Relaxed structures: amorphous Si64Y28Al8 oxide

A learned potential made each cell by melting and quenching, and DFT then relaxed it at 0 K.

A cell of the glass, with its volume free (Al3O62Si22Y9), relaxed in r2SCAN+rVV10:
96
Lattice="10.9337 0 0 0 10.9337 0 0 0 10.9337" pbc="T T T"
O 7.994 7.427 0.201
O 5.211 3.343 0.312
O 0.438 3.735 0.399
Si 4.083 10.337 0.396
O 4.132 0.988 0.727
O 7.443 1.721 0.736
Si 9.614 10.036 0.85
O 1.541 0.379 1.439
Si 4.411 2.463 1.357
O 9.753 0.6 1.491
O 6.433 8.585 1.748
O 3.958 9.449 1.748
Si 8.599 1.706 1.802
O 3.127 3.304 1.821
Si 0.005 3.543 1.923
O 9.363 3.155 1.997
O 9.678 8.991 2.08
Y 8.195 7.227 2.498
O 0.291 4.965 2.637
Si 5.222 9.085 2.706
O 5.184 2.186 2.829
Si 1.408 0.965 2.917
O 0.837 2.493 2.877
O 7.152 5.526 3.148
O 8.013 1.507 3.309
O 5.566 10.409 3.525
O 2.857 1.131 3.726
Y 6.907 3.539 3.813
O 4.614 7.972 3.799
O 0.616 0.026 3.913
Al 4.658 0.863 3.899
Y 3.061 3.633 3.858
O 10.161 6.888 3.998
Si 10.825 5.44 4.129
O 1.968 8.637 4.305
Y 10.668 9.026 4.268
O 4.915 4.396 4.356
O 7.341 7.919 4.483
O 9.851 4.318 4.771
Al 8.38 0.886 4.896
O 1.39 5.277 4.885
Si 3.378 8.198 4.9
O 8.654 10.073 4.936
Y 5.944 6.209 5.037
O 9.889 1.441 5.496
O 4.531 1.126 5.623
O 7.039 1.813 5.645
O 3.431 6.693 5.575
Si 7.564 9.057 5.605
O 7.531 4.719 5.798
Y 2.002 10.703 5.82
O 3.681 9.252 6.078
Si 9.069 4.523 6.225
Si 2.249 5.774 6.208
O 6.362 9.854 6.229
O 0.275 9.574 6.423
Si 5.726 1.686 6.615
O 2.977 4.436 6.718
O 9.855 5.808 6.844
O 8.35 8.333 6.941
Si 10.084 1.773 7.046
O 5.139 3.148 7.009
O 5.971 7.146 7.013
O 9.427 3.264 7.19
O 0.824 1.676 7.264
O 1.374 6.481 7.317
O 2.849 0.154 7.849
Si 3.926 3.744 7.869
Si 7.229 7.506 7.914
Y 5 9.818 7.87
O 9.332 0.658 7.975
O 5.963 0.857 7.991
Si 10.865 6.175 8.084
Y 10.029 9.445 8.164
Si 1.999 1.404 8.412
O 2.954 2.676 8.589
O 7.95 6.288 8.688
O 10.486 7.506 8.852
O 4.507 4.694 9.032
O 0.125 4.846 8.992
O 6.769 8.617 9.006
O 6.834 3.394 9.168
Y 7.783 1.56 9.527
O 1.237 1.079 9.797
O 9.613 2.639 9.788
Si 5.761 4.201 9.998
Si 10.256 4.028 10.158
Si 7.919 6.042 10.299
O 5.36 9.889 10.459
O 2.71 9.992 10.502
O 6.428 5.52 10.67
O 10.917 9.924 10.722
O 9.144 5.104 10.759
Al 6.904 8.909 10.828
O 8.325 10.028 10.782
Si 1.355 10.813 10.861

A cell of the glass, with its volume free (Al3O67Si23Y11), relaxed in r2SCAN+rVV10:
104
Lattice="11.2003 0 0 0 11.2003 0 0 0 11.2003" pbc="T T T"
O 6.681 3.288 0.132
Y 2.425 3.293 0.348
O 0.14 3.684 0.262
Si 4.159 6.343 0.443
Y 0.782 7.605 0.468
Si 5.459 2.359 0.635
O 8.566 5.477 0.822
O 9.719 7.806 0.868
O 6.096 0.956 1.179
O 1.745 1.508 1.157
Si 7.515 0.149 1.345
O 5.518 6.145 1.293
O 2.815 6.635 1.422
Y 2.777 10.869 1.531
O 4.451 3.122 1.619
Y 10.831 1.742 1.686
O 1.138 9.233 1.903
Al 8.61 8.711 1.983
O 7.236 9.858 2.003
O 8.616 0.89 2.27
O 0.441 6.173 2.267
O 2.373 4.242 2.473
Y 9.412 5.516 2.731
Si 1.981 5.799 2.656
Si 6.31 6.376 2.699
O 7.694 7.351 2.665
O 10.369 3.554 2.946
O 9.862 9.451 2.896
O 3.711 1.231 3.071
Si 0.205 9.779 3.141
O 0.602 0.174 3.207
O 7.016 5.005 3.238
O 4.041 9.966 3.198
Al 3.596 3.03 3.266
O 5.347 7.069 3.741
Y 5.975 9.088 3.918
Si 4.168 0.116 4.132
O 7.155 2.603 4.081
O 2.39 6.363 4.103
O 4.77 3.884 4.233
Si 6.349 3.936 4.364
O 5.714 0.133 4.634
Y 8.118 0.881 4.617
O 2.416 2.648 4.638
Si 10.389 3.369 4.559
O 0.549 9.37 4.685
O 10.3 1.804 4.923
O 9.203 4.469 4.94
O 7.858 9.836 4.963
O 0.43 4.136 5.248
Y 1.152 0.479 5.395
O 3.255 0.059 5.481
Si 2.094 6.414 5.697
Si 1.857 3.599 5.781
O 6.78 4.51 5.86
O 0.594 6.851 6.002
O 5.053 8.978 5.963
Al 11.193 8.451 6.114
O 2.566 4.953 6.333
Si 8.338 4.459 6.361
Si 8.463 9.562 6.43
O 3.002 7.452 6.509
O 9.463 8.286 6.478
O 9.494 10.852 6.72
O 7.097 1.047 6.777
Y 5.379 10.913 6.938
O 1.552 2.512 6.953
O 8.747 3.006 6.998
Si 4.373 8.048 7.065
O 0.565 9.76 7.208
O 8.686 5.641 7.327
O 5.362 6.862 7.534
O 7.292 9.375 7.522
Si 7.843 1.958 7.861
Si 10.645 10.68 7.91
O 0.136 0.938 8.088
Y 7.512 7.177 8.136
O 4.07 3.237 8.208
O 4.148 0.56 8.401
Si 0.896 2.32 8.431
O 4.037 8.957 8.406
Y 4.592 5.171 8.672
O 6.832 2.803 8.801
O 8.723 1.112 8.901
O 0.066 3.633 8.875
Si 3.792 1.925 9.065
O 10.015 10.17 9.311
O 2.138 2.101 9.469
O 6.608 5.247 9.461
Si 3.416 8.727 9.943
O 8.935 3.833 10.006
Si 7.308 3.876 9.955
O 1.959 8.018 9.96
Si 9.286 0.225 10.126
O 8.208 7.444 10.063
Si 10.492 4.24 10.212
O 10.504 5.932 10.351
O 4.372 2.06 10.611
O 4.427 7.542 10.576
O 3.71 5.072 10.723
O 3.445 10.005 10.9
O 10.369 0.988 10.979
Si 9.11 6.627 11.047
O 8.059 10.93 11.058

A cell of the glass, with its volume free (Al2O64Si23Y10), relaxed in r2SCAN+rVV10:
99
Lattice="10.9361 0 0 0 10.9361 0 0 0 10.9361" pbc="T T T"
O 7.184 8.673 0.025
Y 2.617 10.311 0.036
O 7.911 5.937 0.111
Y 2.394 3.722 0.597
Y 10.069 5.461 0.605
O 4.709 9.344 0.729
Si 6.239 9.831 0.72
O 4.01 5.336 0.766
O 10.163 7.738 0.839
O 9.464 10.519 1.176
Y 3.691 7.483 1.339
O 8.044 1.712 1.699
O 0.721 4.241 1.841
O 6.529 3.924 1.866
O 2.334 9.261 1.974
O 6.965 10.262 2.121
Si 8.391 0.184 2.164
O 5.738 6.992 2.194
O 9.137 4.001 2.375
O 2.837 0.874 2.541
Si 7.8 3.109 2.471
Si 9.851 7.732 2.45
O 3.336 3.417 2.722
O 8.264 7.861 2.7
O 10.341 6.24 2.8
Y 4.915 4.964 3.048
Si 2.822 10.263 3.138
Al 10.617 4.564 3.233
Si 6.836 7.458 3.323
O 3.271 6.51 3.367
O 10.642 8.794 3.368
Si 3.224 2.105 3.64
O 4.287 10.006 3.625
O 8.937 0.189 3.728
O 7.467 2.696 4.002
O 7.005 6.026 4.142
O 4.707 1.935 4.369
O 6.297 8.5 4.371
O 1.732 10.141 4.372
Si 0.636 8.905 4.67
Al 5.577 9.995 4.747
O 2.124 1.96 4.801
O 6.633 0.532 4.902
Si 2.794 6.731 4.893
Si 6.179 2.407 4.952
O 10.67 4.382 4.956
O 1.365 7.49 4.954
O 5.792 4.141 5.073
Si 8.221 0.065 5.183
Si 6.934 5.244 5.566
O 3.827 7.724 5.647
O 2.91 5.295 5.658
Y 0.683 0.859 5.895
O 9.647 6.782 5.863
O 8.045 9.627 5.922
O 10.887 9.635 5.933
O 8.299 4.551 6.058
Si 9.827 5.209 6.085
O 9.168 1.043 6.185
O 4.61 10.126 6.299
O 6.546 2.299 6.533
O 6.433 6.227 6.754
O 4.053 3.157 6.897
Si 3.973 8.737 6.884
Si 3.296 4.528 7.07
Y 9.342 8.458 7.155
Y 4.101 1.133 7.343
O 10.435 4.972 7.6
O 2.001 0.852 7.666
O 2.587 8.978 7.673
Si 9.206 1.056 7.874
O 1.945 4.121 7.878
O 5.061 8.116 7.889
O 4.185 5.57 7.999
Si 5.461 6.55 8.001
O 10.731 1.615 8.086
Si 6.831 2.741 8.063
O 1.629 6.586 8.152
O 8.32 2.257 8.445
Si 0.863 5.178 8.457
O 9 10.549 8.497
O 5.84 1.603 8.708
O 6.524 4.129 8.73
Si 1.666 8.098 8.741
O 0.135 8.55 8.689
Si 1.11 1.202 9.026
O 8.564 7.704 9.107
O 6.074 6.623 9.532
O 3.92 0.412 9.593
O 0.761 10.816 9.921
O 1.739 2.224 10.078
O 0.662 5.006 10.054
Si 5.171 1.277 10.166
Si 7.483 7.247 10.182
O 2.375 8.247 10.218
Y 9.81 9.46 10.302
O 6.266 0.304 10.84
Y 5.915 4.602 10.771
O 4.736 2.644 10.882

A cell of the glass, with its volume free (Al3O62Si22Y9), relaxed in r2SCAN+rVV10:
96
Lattice="10.9448 0 0 0 10.9448 0 0 0 10.9448" pbc="T T T"
O 3.455 3.197 0.076
Si 9.553 9.115 0.222
O 2.141 5.151 0.322
O 8.026 8.609 0.349
O 10.423 5.293 0.486
Si 1.897 3.264 0.65
O 4.607 5.221 0.82
O 10.47 7.938 0.827
O 9.849 10.558 0.82
O 6.064 2.921 1.028
O 5.475 8.587 0.985
O 2.923 9.137 1.037
Y 8.469 4.118 1.233
O 1.664 1.611 1.4
Si 10.369 6.507 1.547
Si 5.459 4.204 1.792
Si 4.207 8.77 1.991
O 1.568 3.746 2.276
Y 2.874 5.688 2.446
O 9.053 6.148 2.382
O 6.707 4.964 2.454
O 0.696 6.679 2.701
O 3.888 7.442 2.805
Si 1.433 2.209 2.925
O 4.363 3.98 3.015
O 4.649 9.999 2.959
O 7.295 9.562 3.278
O 10.895 1.813 3.446
O 8.842 3.515 3.457
O 9.911 8.517 3.489
O 6.128 1.004 3.838
Si 5.98 10.356 3.838
Si 0.183 7.587 4.033
O 2.5 2.014 4.124
Y 7.854 5.711 4.143
Si 8.542 9.055 4.223
Si 9.964 2.808 4.351
Y 4.897 2.486 4.555
O 1.346 8.403 4.742
O 0.137 3.886 4.93
O 7.961 7.76 5.022
O 10.561 6.472 5.074
O 8.958 10.237 5.184
O 5.671 9.828 5.395
O 9.31 2.089 5.725
O 6.214 5.853 5.704
Al 2.253 1.408 5.81
O 1.05 0.173 5.879
O 3.994 0.924 5.879
O 8.907 4.775 5.931
Si 10.536 5.089 5.925
O 6.55 3.309 6.029
Al 1.621 9.436 6.107
Si 4.551 10.424 6.442
Al 8.248 3.268 6.489
O 4.169 4.147 6.507
Si 5.721 4.662 6.633
O 3.247 9.543 6.619
Y 9.921 10.911 6.845
Y 7.012 7.754 7.023
O 2.17 2.579 7.079
O 0.214 5.059 7.358
O 4.909 7.501 7.419
O 0.462 9.183 7.452
Si 3.379 3.355 7.8
O 7.883 9.889 7.791
O 5.37 10.71 7.827
O 8.285 6.346 8.146
O 6.145 4.829 8.187
O 8.43 3.546 8.299
O 4.508 2.503 8.529
Si 6.8 10.742 8.576
O 9.862 1.281 8.656
O 7.217 1.385 8.858
O 2.822 4.439 8.911
Si 7.618 5.103 8.861
Si 4.62 7.605 8.97
Si 0.514 8.76 9.034
Si 8.634 2.153 9.249
O 1.03 7.306 9.315
Y 0.605 5.223 9.439
O 3.72 8.859 9.448
O 6.188 7.905 9.509
O 9.963 9.165 9.561
O 4.064 6.321 9.725
O 1.388 9.944 9.89
O 6.444 10.389 10.163
Y 5.081 1.694 10.384
O 0.786 3.059 10.448
Si 3.577 4.935 10.418
O 7.6 4.94 10.412
Si 2.946 9.807 10.49
O 3.516 0.332 10.571
Y 0.088 0.941 10.657
O 8.972 2.378 10.783
Si 6.539 8.846 10.786

A cell of the glass, with its volume free (Al3O67Si23Y11), relaxed in r2SCAN+rVV10:
104
Lattice="11.3352 0 0 0 11.3352 0 0 0 11.3352" pbc="T T T"
O 5.465 2.428 0.117
Y 8.723 7.445 0.075
O 9.858 9.22 0.146
O 3.583 0.221 0.154
Si 8.427 4.489 0.218
O 3.009 6.689 0.287
Si 2.818 8.262 0.334
O 0.423 10.888 0.265
O 6.448 7.658 0.413
O 2.781 4.155 0.455
Si 1.416 3.248 0.652
O 1.37 8.548 0.984
O 8.787 3.225 1.151
O 5.16 5.195 1.249
O 7.727 5.63 1.192
O 3.995 8.974 1.191
O 2.156 1.966 1.369
Si 6.225 6.362 1.41
Si 3.004 0.624 1.621
Si 0.827 9.963 1.553
Y 4.526 3.279 1.792
O 0.649 3.922 1.902
O 2.121 10.741 2.249
O 8.976 7.942 2.321
Y 8.257 10.288 2.363
O 4.204 0.897 2.617
Si 8.777 2.521 2.626
O 11.056 9.74 2.633
O 7.838 1.22 2.676
O 6.195 10.361 2.862
O 10.337 2.203 2.971
O 6.082 6.856 2.953
Si 0.107 3.356 3.329
Y 4.157 9.736 3.418
O 8.251 3.603 3.754
Si 9.004 7.633 3.897
O 5.262 2.889 3.958
O 10.664 4.626 3.984
O 3.843 7.767 4.026
Y 6.13 0.812 4.239
Si 5.038 6.741 4.207
O 9.68 10.988 4.224
O 1.208 2.814 4.347
O 8.609 6.158 4.426
O 7.825 8.689 4.369
Al 10.926 9.754 4.37
O 4.464 5.249 4.47
Si 9.169 4.664 4.596
O 10.263 8.158 4.816
Si 4.735 3.817 5.159
O 1.076 10.03 5.159
O 3.52 11.008 5.305
O 5.978 7.113 5.506
O 5.684 9.717 5.472
O 7.679 0.34 5.615
Si 6.751 8.532 5.557
Si 9.258 0.176 5.726
O 3.393 3.344 5.949
Al 1.766 2.652 5.971
O 9.924 1.663 6.124
Si 2.096 10.836 6.059
O 9.221 4.253 6.16
O 5.773 3.911 6.434
O 1.606 0.975 6.618
O 5.44 1.315 6.615
O 9.979 10.433 6.693
O 7.638 8.569 6.942
Si 9.289 2.868 7.017
Y 4.815 10.631 7.24
Si 6.21 2.558 7.277
O 7.784 2.479 7.409
Y 10.035 8.363 7.418
O 2.522 9.912 7.403
O 1.338 3.438 7.52
O 10.944 6.636 7.988
Y 3.477 3.981 8.286
O 10.147 3.059 8.364
Si 7.303 8.977 8.511
O 7.597 10.598 8.676
Y 0.653 1.782 8.777
O 5.635 2.847 8.788
O 5.738 8.88 8.827
Al 1.866 9.705 9.036
Y 11.169 4.951 9.117
O 8.467 8.153 9.252
O 0.109 9.483 9.265
O 4.644 11.329 9.316
O 1.941 0.061 9.478
O 3.007 2.241 9.5
O 1.958 5.263 9.579
O 4.436 5.116 9.835
Si 3.365 0.741 9.94
O 9.723 0.079 10.01
O 7.52 1.519 10.034
Si 8.064 0.027 10.056
Si 6.447 2.72 10.236
O 2.938 8.887 10.154
O 7.368 4.047 10.416
Si 10.686 10.196 10.555
O 0.553 2.995 10.669
Si 3.135 5.385 10.706
O 9.613 5.365 10.856
Y 5.365 9.677 10.953
O 7.435 10.539 11.327
